Relaxed point defects in Ba2ZnO3 (C2/c)

Each is one defect in a periodic cell, named by the atoms that it adds and removes. Nearby atoms may have rearranged, and its site needn't be the most stable one. Unless it was free, the lattice is the bulk crystal's, which may come from another functional.

One interstitial Ni atom (Ba24NiO36Zn12, charge +4, atomic moments summing to 3.8 μB), relaxed in r2SCAN:
73
Lattice="-8.7734 -5.6882 -0.0256 -8.7734 5.6882 -0.0256 0.7622 0 -12.5602" pbc="T T T"
O -9.692 -1.135 -12.194
O -3.69 -1.004 -12.093
O -6.713 4.574 -12.123
Ba -12.564 -1.13 -11.843
Ba -6.382 -1.102 -11.652
Ba -9.52 4.517 -11.678
Ba -8.89 -3.378 -10.972
O -6.211 -3.76 -10.938
O -9.455 1.814 -10.793
O -3.134 1.984 -10.707
Ba -12.354 2.363 -10.743
Ba -6.752 2.352 -10.662
Zn -9.468 -0.113 -10.556
Zn -15.316 0.023 -10.543
Zn -3.608 0.029 -10.42
Ni -11.16 -2.638 -9.52
O -8.139 -1.061 -9.475
O -8.214 -5.559 -9.447
O -14.097 -1.064 -9.439
O -2.354 -1.075 -9.426
O -11.122 -0.863 -9.444
O -5.268 0.153 -9.441
Zn -6.935 0.027 -8.358
Zn -1.118 0.074 -8.439
Zn -12.785 -0.111 -8.343
O -10.376 -3.659 -8.208
Ba -6.726 -3.335 -8.211
Ba -9.892 2.372 -8.158
O -12.798 1.817 -8.112
O -7.259 1.931 -7.942
Ba -4.553 2.316 -7.883
Ba -3.956 -1.168 -7.196
Ba -7.103 4.584 -7.236
Ba -9.705 -1.155 -7.087
O -6.751 -1.116 -6.76
O -9.797 4.703 -6.797
O -12.578 -1.127 -6.699
O -7.092 -4.525 -5.897
O -9.95 1.14 -5.811
O -4.151 1.089 -5.754
Ba -9.919 -4.438 -5.37
Ba -12.743 1.171 -5.382
Ba -6.999 1.171 -5.284
O -6.724 3.767 -4.665
O -9.521 -1.894 -4.58
O -3.76 -1.925 -4.596
Ba -6.892 -2.33 -4.373
Ba -9.884 3.406 -4.398
Ba -12.852 -2.309 -4.35
Zn -15.732 -0.007 -4.318
Zn -9.852 0.014 -4.195
Zn -4.02 -0.035 -4.182
O -8.624 -5.636 -3.255
O -14.443 1.044 -3.252
O -11.506 -0.013 -3.173
O -5.623 0.043 -3.064
O -8.577 1.044 -3.097
O -2.734 1.045 -3.144
Zn -13.165 0.016 -2.161
Zn -1.447 -0.032 -2.104
Ba -10.173 -2.311 -1.992
Zn -7.291 -0.009 -2.031
Ba -4.355 -2.287 -1.925
Ba -7.361 3.359 -1.947
O -13.498 -1.893 -1.766
O -7.526 -1.921 -1.653
O -10.475 3.763 -1.723
Ba -7.248 -4.516 -1.043
Ba -10.271 1.169 -0.965
Ba -4.335 1.242 -0.964
O -10.097 -4.596 -0.552
O -13.067 1.141 -0.542
O -7.154 1.162 -0.425

One interstitial Ni atom (Ba24NiO36Zn12), relaxed in r2SCAN:
73
Lattice="-8.7734 -5.6882 -0.0256 -8.7734 5.6882 -0.0256 0.7622 0 -12.5602" pbc="T T T"
O -3.92 -1.211 -12.172
O -9.526 -1.096 -12.107
O -6.657 4.567 -12.112
Ni -2.02 1.427 -12.037
Ba -12.295 -1.239 -11.667
Ba -6.539 -1.156 -11.651
Ba -9.382 4.479 -11.602
O -3.503 1.888 -11
O -9.184 1.943 -10.872
O -6.265 -3.749 -10.833
Ba -12.389 2.303 -10.682
Ba -6.533 2.324 -10.653
Zn -3.578 -0.073 -10.588
Zn -15.251 0.001 -10.518
Zn -9.434 0.037 -10.504
Ba -9.053 -3.252 -10.419
O -13.977 -1.094 -9.462
O -2.314 -1.122 -9.439
O -8.135 -0.99 -9.385
O -16.888 -0.023 -9.4
O -11.072 -0.026 -9.42
O -5.193 0.011 -9.411
Zn -12.72 -0.007 -8.361
Zn -1.042 -0.007 -8.359
Zn -6.833 0.029 -8.319
Ba -9.814 2.311 -8.223
Ba -3.938 2.305 -8.244
Ba -6.736 -3.363 -8.082
O -10.105 -3.773 -7.987
O -12.963 1.92 -7.971
O -7.154 1.944 -7.973
Ba -9.809 -1.186 -7.22
Ba -3.914 -1.173 -7.235
Ba -6.879 4.484 -7.239
O -12.626 -1.146 -6.747
O -6.739 -1.131 -6.705
O -9.723 4.559 -6.748
O -9.993 1.102 -5.861
O -7.044 -4.593 -5.841
O -4.123 1.118 -5.848
Ba -6.956 1.176 -5.357
Ba -9.888 -4.522 -5.342
Ba -12.769 1.168 -5.347
O -9.619 -1.959 -4.607
O -3.698 -1.96 -4.616
O -6.667 3.746 -4.591
Ba -12.792 -2.33 -4.409
Ba -9.867 3.345 -4.398
Ba -6.988 -2.367 -4.332
Zn -4.051 -0.062 -4.262
Zn -15.708 -0.027 -4.247
Zn -9.88 -0.042 -4.236
O -5.781 -0.147 -3.264
O -11.523 -0.014 -3.158
O -14.441 1.078 -3.169
O -8.628 1.098 -3.193
O -8.603 -5.668 -3.149
O -2.813 1.01 -3.106
Zn -7.459 -0.069 -2.133
Zn -13.178 -0.027 -2.091
Zn -1.501 -0.02 -2.038
Ba -10.306 -2.358 -1.868
Ba -4.325 -2.353 -1.933
Ba -7.404 3.426 -1.937
O -13.511 -1.929 -1.753
O -7.668 -1.957 -1.692
O -10.475 3.753 -1.687
Ba -4.773 1.163 -1.193
Ba -10.227 1.178 -0.95
Ba -7.265 -4.485 -0.929
O -13.019 1.105 -0.473
O -7.353 1.106 -0.51
O -9.947 -4.58 -0.427

One interstitial Ni atom (Ba24NiO36Zn12, charge -2), relaxed in r2SCAN:
73
Lattice="-8.7734 -5.6882 -0.0256 -8.7734 5.6882 -0.0256 0.7622 0 -12.5602" pbc="T T T"
O -9.627 -1.089 -12.192
O -6.65 4.608 -12.187
O -3.846 -1.237 -12.141
Ba -12.352 -1.127 -11.648
Ba -6.508 -1.099 -11.647
Ba -9.613 4.506 -11.604
O -4.08 2.205 -11.116
O -9.161 1.909 -11.014
O -6.428 -3.752 -10.918
Ba -9.09 -3.266 -10.708
Ba -12.554 2.091 -10.661
Ba -6.604 2.447 -10.718
Zn -15.388 0.007 -10.552
Zn -9.479 0.041 -10.572
Zn -3.593 -0.509 -10.289
Ni -2.683 1.514 -10.195
O -2.443 -1.883 -9.504
O -8.168 -0.903 -9.453
O -8.251 5.419 -9.501
O -14.062 -0.938 -9.417
O -11.101 0.055 -9.435
O -5.278 -0.556 -9.326
Zn -1.236 0.312 -8.58
Zn -12.729 -0.004 -8.299
Zn -6.837 0.027 -8.322
Ba -9.724 2.299 -8.285
Ba -6.819 -3.226 -8.152
Ba -4.216 2.368 -8.086
O -6.95 1.963 -7.989
O -9.422 -3.577 -7.768
O -13.044 1.861 -7.847
Ba -9.797 -1.137 -7.269
Ba -7.056 4.632 -7.289
Ba -3.78 -1.254 -7.22
O -9.797 4.677 -6.856
O -12.525 -1.155 -6.708
O -6.847 -1.058 -6.657
O -6.952 -4.553 -5.812
O -4.099 1.117 -5.823
O -9.931 1.195 -5.824
Ba -9.795 -4.477 -5.408
Ba -12.762 1.163 -5.336
Ba -6.909 1.214 -5.332
O -9.557 -1.909 -4.581
O -3.695 -1.943 -4.57
O -6.63 3.765 -4.626
Ba -12.756 -2.347 -4.376
Ba -6.949 -2.319 -4.375
Ba -9.846 3.412 -4.409
Zn -15.663 -0.018 -4.257
Zn -9.827 0.009 -4.252
Zn -3.98 -0.019 -4.213
O -11.483 -0.031 -3.182
O -5.66 -0.01 -3.17
O -14.416 1.073 -3.165
O -8.564 1.115 -3.171
O -8.555 5.669 -3.174
O -2.728 1.085 -3.129
Zn -13.138 -0.035 -2.112
Zn -7.319 -0.017 -2.103
Zn -1.442 -0.002 -2.063
Ba -10.232 -2.324 -1.949
Ba -4.375 -2.339 -1.928
Ba -7.251 3.364 -1.936
O -10.521 3.771 -1.754
O -13.399 -1.953 -1.747
O -7.593 -1.928 -1.717
Ba -7.305 -4.495 -0.983
Ba -10.215 1.214 -0.997
Ba -4.396 1.135 -0.853
O -12.994 1.139 -0.557
O -10.028 -4.54 -0.505
O -7.209 1.13 -0.511

One interstitial Ni atom (Ba24NiO36Zn12, charge -4), relaxed in r2SCAN:
73
Lattice="-8.7734 -5.6882 -0.0256 -8.7734 5.6882 -0.0256 0.7622 0 -12.5602" pbc="T T T"
O -9.566 -1.073 -12.189
O -3.863 -1.252 -12.097
O -6.678 4.541 -12.113
Ba -12.274 -1.158 -11.655
Ba -6.517 -1.11 -11.734
Ba -9.634 4.504 -11.59
O -4.079 2.175 -11.211
O -9.153 1.932 -10.984
O -6.431 -3.775 -10.884
Ba -6.586 2.377 -10.752
Ba -9.075 -3.27 -10.696
Ba -12.576 2.071 -10.674
Zn -9.454 0.058 -10.578
Zn -15.384 -0.014 -10.529
Zn -3.614 -0.522 -10.267
Ni -2.709 1.509 -10.233
O -2.471 -1.913 -9.496
O -11.096 0.06 -9.455
O -8.261 5.45 -9.492
O -14.05 -0.974 -9.414
O -8.174 -0.913 -9.448
O -5.296 -0.51 -9.3
Zn -1.263 0.32 -8.586
Zn -12.714 -0.025 -8.312
Zn -6.88 0.045 -8.303
Ba -9.738 2.276 -8.256
Ba -6.834 -3.208 -8.127
Ba -4.234 2.339 -8.073
O -6.983 1.989 -8.014
O -9.415 -3.585 -7.787
O -13.041 1.832 -7.836
Ba -7.056 4.62 -7.299
Ba -3.821 -1.273 -7.219
Ba -9.795 -1.143 -7.183
O -9.832 4.646 -6.948
O -12.493 -1.181 -6.75
O -6.89 -1.037 -6.646
O -4.078 1.079 -5.85
O -7 -4.543 -5.826
O -9.857 1.132 -5.726
Ba -9.784 -4.55 -5.415
Ba -12.699 1.1 -5.299
Ba -7.013 1.325 -5.264
O -9.811 -2.115 -4.692
O -6.421 3.847 -4.721
O -3.943 -1.989 -4.582
Ba -12.598 -2.384 -4.4
Ba -6.971 -2.291 -4.362
Ba -10.011 3.498 -4.38
Zn -15.643 -0.013 -4.28
Zn -4.087 -0.043 -4.223
Zn -9.551 -0.044 -4.019
O -11.385 0.086 -3.178
O -5.741 0.105 -3.161
O -14.365 0.977 -3.155
O -2.748 0.997 -3.165
O -8.564 2.027 -3.158
O -8.543 5.624 -3.168
Zn -7.606 -0.02 -2.33
Zn -13.017 -0.059 -2.109
Zn -1.446 0.013 -2.04
Ba -4.52 -2.382 -1.9
Ba -10.171 -2.306 -1.935
Ba -7.045 3.444 -1.949
O -13.131 -1.995 -1.735
O -10.744 3.872 -1.674
O -7.348 -2.15 -1.588
Ba -10.126 1.334 -1.066
Ba -7.281 -4.597 -0.983
Ba -4.439 1.066 -0.938
O -7.284 1.064 -0.611
O -9.984 -4.538 -0.484
O -13.03 1.098 -0.532

One interstitial Ni atom (Ba24NiO36Zn12, charge -3, atomic moments summing to 0.5 μB), relaxed in r2SCAN:
73
Lattice="-8.7734 -5.6882 -0.0256 -8.7734 5.6882 -0.0256 0.7622 0 -12.5602" pbc="T T T"
O -3.883 -1.259 -12.17
O -9.617 -1.083 -12.203
O -6.665 4.616 -12.18
Ba -6.523 -1.111 -11.667
Ba -12.352 -1.132 -11.553
Ba -9.643 4.502 -11.607
O -4.166 2.205 -11.166
O -9.178 1.92 -11.043
O -6.416 -3.747 -10.929
Ba -9.107 -3.28 -10.755
Ba -12.547 2.148 -10.674
Ba -6.638 2.453 -10.729
Zn -9.494 0.052 -10.58
Zn -15.421 0.029 -10.549
Zn -3.578 -0.409 -10.323
Ni -2.776 1.674 -10.048
O -2.432 -1.818 -9.523
O -8.182 -0.909 -9.483
O -8.311 5.425 -9.541
O -14.101 -0.862 -9.369
O -5.293 -0.684 -9.357
O -11.093 0.195 -9.43
Zn -1.25 0.461 -8.558
Zn -6.834 0.017 -8.37
Zn -12.7 0.02 -8.285
Ba -9.758 2.301 -8.283
Ba -6.692 -3.191 -8.196
O -7.024 1.949 -8.043
Ba -4.357 2.434 -8.01
O -12.938 1.899 -7.816
O -9.107 -3.672 -7.639
Ba -9.818 -1.246 -7.352
Ba -7.162 4.693 -7.298
Ba -3.742 -1.201 -7.241
O -9.8 4.648 -6.779
O -12.499 -1.132 -6.688
O -6.812 -1.039 -6.681
O -9.887 1.141 -5.853
O -6.786 -4.585 -5.784
O -4.074 1.127 -5.794
Ba -9.799 -4.505 -5.369
Ba -6.942 1.204 -5.365
Ba -12.76 1.166 -5.331
O -9.572 -1.95 -4.586
O -3.69 -1.946 -4.569
O -6.633 3.731 -4.613
Ba -12.765 -2.349 -4.358
Ba -6.956 -2.332 -4.425
Ba -9.849 3.365 -4.411
Zn -9.837 -0.034 -4.287
Zn -15.625 -0.05 -4.24
Zn -3.985 -0.029 -4.206
O -11.479 -0.048 -3.182
O -5.677 -0.032 -3.196
O -8.572 1.085 -3.195
O -8.553 5.649 -3.192
O -14.408 1.04 -3.116
O -2.739 1.081 -3.115
Zn -13.117 -0.061 -2.066
Zn -7.324 -0.035 -2.122
Zn -1.451 -0.026 -2.078
Ba -4.39 -2.36 -1.936
Ba -10.242 -2.33 -1.949
Ba -7.233 3.349 -1.923
O -10.526 3.754 -1.768
O -13.392 -1.974 -1.736
O -7.596 -1.951 -1.749
Ba -7.309 -4.502 -0.981
Ba -10.213 1.208 -1.004
Ba -4.39 1.12 -0.805
O -10.027 -4.555 -0.533
O -12.959 1.135 -0.539
O -7.245 1.116 -0.533

One interstitial Ni atom (Ba24NiO36Zn12, charge -1, atomic moments summing to 0.6 μB), loosely relaxed in r2SCAN:
73
Lattice="-8.7734 -5.6882 -0.0256 -8.7734 5.6882 -0.0256 0.7622 0 -12.5602" pbc="T T T"
O -9.624 -1.092 -12.207
O -6.689 4.57 -12.164
O -3.693 -1.092 -12.086
Ba -9.516 4.467 -11.658
Ba -6.409 -1.11 -11.633
Ba -12.31 -1.184 -11.549
O -9.103 1.906 -10.989
O -6.303 -3.754 -10.926
Ba -9.003 -3.322 -10.907
O -3.742 2.02 -10.918
Ba -6.504 2.37 -10.721
Zn -15.328 0.008 -10.569
Zn -9.458 0.021 -10.571
Ba -12.449 2.278 -10.645
Zn -3.481 -0.085 -10.326
Ni -2.413 1.917 -9.556
O -8.165 -1.016 -9.485
O -8.205 5.607 -9.476
O -2.312 -1.587 -9.418
O -14.076 -0.996 -9.423
O -5.231 -0.279 -9.391
O -11.109 0.209 -9.447
Zn -1.218 -0.038 -8.573
Zn -6.881 -0.014 -8.361
Zn -12.768 0.023 -8.347
Ba -9.755 2.257 -8.263
Ba -6.898 -3.317 -8.193
O -10.03 -3.714 -8.029
O -7.109 1.915 -7.992
Ba -4.415 2.383 -7.957
O -13.137 1.906 -7.924
Ba -9.917 -1.211 -7.373
Ba -7.065 4.582 -7.277
Ba -3.906 -1.234 -7.229
O -9.763 4.616 -6.817
O -12.595 -1.09 -6.71
O -6.794 -1.131 -6.721
O -7.105 -4.558 -5.865
O -9.974 1.132 -5.855
O -4.158 1.104 -5.778
Ba -9.894 -4.487 -5.452
Ba -12.758 1.184 -5.36
Ba -6.954 1.138 -5.332
O -9.549 -1.945 -4.653
O -6.671 3.73 -4.653
O -3.7 -1.946 -4.562
Ba -6.942 -2.35 -4.389
Ba -9.855 3.369 -4.421
Ba -12.809 -2.329 -4.345
Zn -15.7 -0.034 -4.298
Zn -9.855 -0.037 -4.286
Zn -3.996 -0.032 -4.195
O -11.496 -0.067 -3.18
O -14.415 1.029 -3.21
O -8.578 1.038 -3.166
O -2.72 1.093 -3.154
O -8.574 5.666 -3.211
O -5.644 -0.022 -3.126
Zn -13.135 -0.03 -2.074
Zn -7.302 -0.037 -2.08
Zn -1.444 -0.021 -2.106
Ba -10.18 -2.327 -2.006
Ba -4.351 -2.319 -1.907
Ba -7.28 3.345 -1.939
O -10.504 3.753 -1.758
O -7.551 -1.96 -1.691
O -13.444 -1.94 -1.708
Ba -7.249 -4.538 -1.006
Ba -10.22 1.192 -0.995
Ba -4.339 1.197 -0.877
O -10.04 -4.568 -0.548
O -13.015 1.142 -0.51
O -7.14 1.125 -0.494

One interstitial Ni atom (Ba24NiO36Zn12, charge +1, atomic moments summing to 1 μB), relaxed in r2SCAN:
73
Lattice="-8.7734 -5.6882 -0.0256 -8.7734 5.6882 -0.0256 0.7622 0 -12.5602" pbc="T T T"
O -3.881 -1.159 -12.185
O -9.557 -1.147 -12.103
O -6.683 4.58 -12.106
Ni -2.012 1.395 -12.029
Ba -12.317 -1.214 -11.667
Ba -6.538 -1.146 -11.669
Ba -9.36 4.414 -11.575
O -3.406 1.878 -11.01
O -9.165 1.921 -10.88
O -6.277 -3.736 -10.829
Ba -12.396 2.303 -10.681
Zn -3.616 -0.107 -10.553
Ba -6.528 2.314 -10.637
Zn -15.256 0.011 -10.511
Zn -9.44 0.02 -10.512
Ba -9.004 -3.229 -10.354
O -13.98 -1.089 -9.465
O -2.311 -1.105 -9.454
O -8.123 -0.989 -9.393
O -16.901 -0.02 -9.409
O -11.078 -0.021 -9.432
O -5.2 0.076 -9.43
Zn -12.718 -0.006 -8.358
Zn -1.043 0.004 -8.354
Zn -6.836 0.037 -8.319
Ba -9.823 2.304 -8.222
Ba -3.935 2.319 -8.216
O -10.101 -3.761 -7.993
Ba -6.708 -3.371 -8.049
O -12.946 1.923 -7.969
O -7.162 1.948 -7.976
Ba -9.807 -1.18 -7.215
Ba -3.899 -1.164 -7.223
Ba -6.892 4.486 -7.237
O -9.735 4.564 -6.756
O -12.627 -1.142 -6.744
O -6.713 -1.128 -6.72
O -9.997 1.104 -5.86
O -7.041 -4.596 -5.831
O -4.117 1.127 -5.845
Ba -9.879 -4.513 -5.351
Ba -6.96 1.174 -5.366
Ba -12.761 1.164 -5.338
O -9.595 -1.952 -4.611
O -3.693 -1.957 -4.609
O -6.695 3.748 -4.58
Ba -12.823 -2.324 -4.41
Ba -9.857 3.342 -4.42
Ba -6.967 -2.368 -4.339
Zn -4.047 -0.061 -4.269
Zn -15.715 -0.024 -4.237
Zn -9.879 -0.038 -4.243
O -5.781 -0.135 -3.266
O -14.434 1.068 -3.16
O -8.635 1.1 -3.193
O -8.603 -5.624 -3.116
O -11.513 -0.055 -3.142
O -2.816 1.017 -3.106
Zn -7.472 -0.075 -2.151
Zn -1.527 -0.056 -2.083
Zn -13.178 -0.042 -2.087
Ba -4.308 -2.365 -1.935
Ba -10.285 -2.342 -1.939
Ba -7.424 3.436 -1.934
O -7.667 -1.959 -1.694
O -13.51 -1.943 -1.729
O -10.46 3.741 -1.672
Ba -4.805 1.169 -1.251
Ba -10.232 1.156 -0.953
Ba -7.254 -4.486 -0.937
O -13.039 1.098 -0.465
O -7.348 1.101 -0.522
O -10.056 -4.593 -0.421

One interstitial Ni atom (Ba24NiO36Zn12, charge +3, atomic moments summing to 2.8 μB), loosely relaxed in r2SCAN:
73
Lattice="-8.7734 -5.6882 -0.0256 -8.7734 5.6882 -0.0256 0.7622 0 -12.5602" pbc="T T T"
O -9.662 -1.144 -12.203
O -3.693 -1.003 -12.087
O -6.739 4.571 -12.124
Ba -12.568 -1.126 -11.813
Ba -6.397 -1.096 -11.653
Ba -9.528 4.518 -11.685
Ba -8.9 -3.373 -10.991
O -6.202 -3.762 -10.944
O -9.459 1.814 -10.789
O -3.136 2.023 -10.72
Ba -12.35 2.359 -10.748
Ba -6.766 2.352 -10.66
Zn -9.494 -0.127 -10.538
Zn -15.316 0.021 -10.546
Zn -3.602 0.057 -10.423
Ni -11.122 -2.687 -9.456
O -8.127 -1.084 -9.481
O -11.129 -0.843 -9.453
O -8.213 -5.53 -9.439
O -14.13 -1.082 -9.426
O -2.354 -1.068 -9.428
O -5.27 0.161 -9.445
Zn -12.762 -0.124 -8.369
Zn -6.939 0.021 -8.364
Zn -1.107 0.058 -8.434
O -10.341 -3.662 -8.162
Ba -6.72 -3.336 -8.223
Ba -9.906 2.36 -8.161
O -12.798 1.817 -8.119
O -7.28 1.926 -7.939
Ba -4.579 2.319 -7.896
Ba -3.955 -1.168 -7.199
Ba -7.087 4.593 -7.23
Ba -9.689 -1.123 -7.093
O -6.742 -1.116 -6.759
O -9.789 4.685 -6.796
O -12.59 -1.143 -6.705
O -7.09 -4.519 -5.901
O -9.963 1.148 -5.82
O -4.168 1.092 -5.778
Ba -9.904 -4.446 -5.36
Ba -12.749 1.157 -5.389
Ba -6.993 1.17 -5.274
O -6.71 3.762 -4.668
O -9.507 -1.89 -4.598
O -3.749 -1.927 -4.61
Ba -12.844 -2.308 -4.351
Ba -6.885 -2.33 -4.366
Ba -9.888 3.402 -4.386
Zn -15.719 -0.006 -4.313
Zn -9.855 0.019 -4.198
Zn -4.021 -0.027 -4.191
O -8.616 -5.651 -3.252
O -11.511 -0.019 -3.173
O -14.434 1.064 -3.249
O -5.63 0.036 -3.073
O -8.585 1.063 -3.099
O -2.736 1.073 -3.148
Zn -13.168 0.017 -2.149
Zn -1.451 -0.029 -2.108
Ba -10.173 -2.309 -1.998
Zn -7.301 -0.009 -2.036
Ba -7.36 3.358 -1.957
Ba -4.359 -2.287 -1.937
O -13.511 -1.892 -1.749
O -7.534 -1.929 -1.654
O -10.498 3.76 -1.714
Ba -7.25 -4.52 -1.048
Ba -10.272 1.157 -0.959
Ba -4.343 1.241 -0.966
O -10.07 -4.598 -0.547
O -13.056 1.145 -0.527
O -7.154 1.168 -0.423

One interstitial Ag atom (AgBa24O36Zn12, charge +1), loosely relaxed in r2SCAN:
73
Lattice="-8.7734 -5.6882 -0.0256 -8.7734 5.6882 -0.0256 0.7622 0 -12.5602" pbc="T T T"
O -6.659 4.596 -12.162
O -9.579 -1.126 -12.143
O -3.744 -1.098 -12.139
Ag -5.123 1.569 -11.77
Ba -12.449 -1.201 -11.659
Ba -9.67 4.58 -11.74
Ba -6.639 -1.203 -11.602
O -6.397 -3.739 -10.85
O -3.204 1.853 -10.912
O -9.579 1.959 -10.887
Ba -9.415 -3.345 -10.683
Ba -12.432 2.274 -10.69
Zn -15.354 0.04 -10.562
Zn -9.57 0.011 -10.517
Zn -3.629 -0.113 -10.441
Ba -7.228 2.714 -10.3
O -8.246 5.373 -9.518
O -14.116 -1.058 -9.433
O -2.398 -1.14 -9.368
O -8.229 -1.018 -9.439
O -11.193 -0.149 -9.439
O -5.309 0.147 -9.449
Zn -12.822 -0.007 -8.357
Zn -1.064 -0.042 -8.362
Zn -6.945 0.039 -8.347
Ba -3.977 2.345 -8.263
Ba -6.912 -3.373 -8.179
O -10.057 -3.796 -8.059
Ba -10.047 2.313 -8.108
O -13.052 1.922 -7.996
O -7.355 1.912 -7.857
Ba -9.847 -1.189 -7.252
Ba -4.039 -1.164 -7.214
Ba -6.915 4.499 -7.15
O -12.638 -1.143 -6.751
O -6.76 -1.146 -6.767
O -9.698 4.555 -6.73
O -4.182 1.125 -5.888
O -7.026 -4.567 -5.829
O -10.044 1.113 -5.825
Ba -9.76 -4.505 -5.43
Ba -12.767 1.162 -5.352
Ba -6.927 1.18 -5.334
O -9.5 -1.918 -4.631
O -3.785 -1.946 -4.62
O -6.57 3.731 -4.607
Ba -12.727 -2.351 -4.447
Ba -6.886 -2.319 -4.399
Ba -9.886 3.358 -4.365
Zn -3.985 -0.025 -4.292
Zn -15.612 -0.042 -4.248
Zn -9.824 -0.011 -4.236
O -2.561 1.003 -3.331
O -14.374 1.055 -3.166
O -8.461 5.576 -3.155
O -11.458 -0.023 -3.138
O -5.568 0.093 -3.073
O -8.544 1.068 -3.143
Zn -13.117 -0.07 -2.092
Zn -7.267 0.005 -2.069
Zn -1.316 -0.04 -2.135
Ba -10.101 -2.248 -1.976
Ba -4.42 -2.349 -1.93
Ba -7.196 3.34 -1.925
O -13.326 -2.011 -1.737
O -7.492 -1.906 -1.697
O -10.578 3.788 -1.734
Ba -3.953 1.145 -1.223
Ba -7.263 -4.519 -0.97
Ba -10.264 1.209 -0.963
O -10.054 -4.541 -0.565
O -13.094 1.077 -0.473
O -7.522 1.146 -0.382

One interstitial Ag atom (AgBa24O36Zn12, charge +3), loosely relaxed in r2SCAN:
73
Lattice="-8.7734 -5.6882 -0.0256 -8.7734 5.6882 -0.0256 0.7622 0 -12.5602" pbc="T T T"
O -9.583 -1.098 -12.155
O -15.075 -1.043 -12.214
Ba -8.682 3.956 -12.181
O -3.965 -1.113 -12.079
Ba -12.395 -1.232 -11.659
Ba -6.679 -1.12 -11.71
Ag -1.7 0.058 -11.078
O -3.273 1.809 -10.883
O -6.402 -3.698 -10.838
O -9.206 1.918 -10.842
Ba -12.382 2.314 -10.715
Zn -15.321 0.077 -10.57
Ba -9.257 -3.103 -10.55
Zn -4.058 -0.041 -10.485
Zn -9.524 0.052 -10.515
Ba -6.491 2.302 -10.434
O 0.294 -0.17 -9.904
O -11.174 -0.113 -9.473
O -14.171 -0.99 -9.409
O -8.209 -0.984 -9.402
O -2.486 -0.912 -9.419
O -5.355 0.248 -9.208
Zn -12.789 0.038 -8.375
Zn -0.989 0.04 -8.345
Zn -7.033 0.066 -8.244
Ba -3.802 2.339 -8.158
Ba -9.881 2.354 -8.223
Ba -6.849 -3.314 -8.102
O -9.935 -3.747 -8.005
O -13.008 1.962 -8.013
O -7.312 1.979 -7.892
Ba -4 -1.152 -7.172
Ba -9.848 -1.144 -7.203
Ba -6.891 4.503 -7.157
O -12.658 -1.106 -6.778
O -9.659 4.59 -6.817
O -6.78 -1.111 -6.691
O -7.086 -4.54 -5.801
O -10.024 1.119 -5.844
O -4.057 1.14 -5.827
Ba -9.821 -4.511 -5.351
Ba -12.768 1.199 -5.357
Ba -6.887 1.213 -5.336
O -9.609 -1.951 -4.604
O -3.712 -1.9 -4.603
O -6.615 3.819 -4.615
Ba -12.717 -2.295 -4.43
Ba -9.827 3.342 -4.429
Ba -6.973 -2.286 -4.334
Zn -15.703 0.04 -4.215
Zn -9.842 -0.029 -4.245
Zn -3.983 0.003 -4.209
O -14.391 1.087 -3.155
O -8.559 1.083 -3.204
O -11.476 -0.064 -3.146
O -5.643 0.023 -3.125
O -2.705 1.072 -3.107
O -17.304 0.018 -3.011
Zn -1.517 -0.073 -2.096
Zn -13.144 -0.039 -2.096
Zn -7.318 0.04 -2.073
Ba -7.086 3.347 -2.07
Ba -4.368 -2.32 -1.953
Ba -10.249 -2.395 -1.943
O -10.576 3.699 -1.866
O -13.315 -1.968 -1.749
O -7.641 -1.87 -1.684
Ba -10.269 1.059 -1.066
Ba -7.192 -4.431 -0.96
Ba -4.415 1.177 -0.984
O -13.048 1.097 -0.475
O -7.262 1.212 -0.443
O -1.587 0.859 -0.268

One interstitial Ag atom (AgBa24O36Zn12, charge -1), relaxed in r2SCAN:
73
Lattice="-8.7734 -5.6882 -0.0256 -8.7734 5.6882 -0.0256 0.7622 0 -12.5602" pbc="T T T"
O -11.158 -2.85 -12.2
O -9.123 -0.865 -12.173
O -3.74 -1.198 -12.075
O -6.692 4.538 -12.103
Ba -6.553 -1.139 -11.665
Ba -12.595 -0.948 -11.722
Ba -9.674 4.588 -11.627
O -6.338 -3.8 -10.928
O -9.293 2.032 -10.862
Ba -9.191 -3.241 -10.669
Ag -3.433 1.834 -10.659
Ba -6.745 2.401 -10.683
Ba -12.494 2.295 -10.586
Zn -15.435 0.002 -10.523
Zn -9.492 0.074 -10.525
Zn -3.877 -0.404 -10.186
O -11.172 0.026 -9.492
O -14.14 -1.028 -9.378
O -8.272 -0.993 -9.373
O 0.466 -0.022 -9.415
O -2.357 -1.326 -9.289
O -5.401 -1.138 -9.227
Zn -1.206 0.031 -8.367
Zn -6.853 -0.112 -8.32
Zn -12.775 -0.026 -8.339
Ba -6.764 -3.297 -8.207
Ba -9.844 2.265 -8.211
O -10.273 -3.77 -7.981
O -7.003 1.824 -8.016
O -12.979 1.876 -7.89
Ba -4.224 2.402 -7.823
Ba -9.854 -1.242 -7.237
Ba -7.078 4.539 -7.243
Ba -3.916 -1.261 -7.068
O -12.565 -1.086 -6.68
O -9.757 4.563 -6.727
O -6.879 -1.152 -6.616
O -7.086 -4.583 -5.882
O -9.961 1.091 -5.832
O -4.157 1.073 -5.715
Ba -9.902 -4.505 -5.335
Ba -12.785 1.171 -5.331
Ba -6.976 1.154 -5.311
O -6.653 3.733 -4.678
O -9.66 -1.984 -4.584
O -3.701 -1.967 -4.506
Ba -9.886 3.335 -4.353
Ba -7.036 -2.374 -4.318
Ba -12.775 -2.319 -4.285
Zn -15.702 -0.044 -4.3
Zn -9.879 -0.072 -4.219
Zn -4.023 -0.059 -4.133
O -8.607 5.63 -3.256
O -5.741 -0.051 -3.187
O -11.527 0.003 -3.152
O -14.473 1.107 -3.231
O -8.623 1.057 -3.148
O -2.762 1.062 -3.079
Zn -13.199 0.039 -2.145
Zn -7.375 -0.027 -2.055
Zn -1.418 -0.001 -2.052
Ba -4.421 -2.314 -1.89
Ba -7.394 3.388 -1.944
O -13.665 -1.83 -1.846
Ba -10.312 -2.33 -1.703
O -7.568 -1.951 -1.674
O -10.547 3.794 -1.703
Ba -7.28 -4.511 -0.975
Ba -4.49 1.176 -1.043
Ba -10.26 1.262 -0.975
O -9.786 -4.646 -0.484
O -12.996 1.176 -0.538
O -7.176 1.172 -0.479
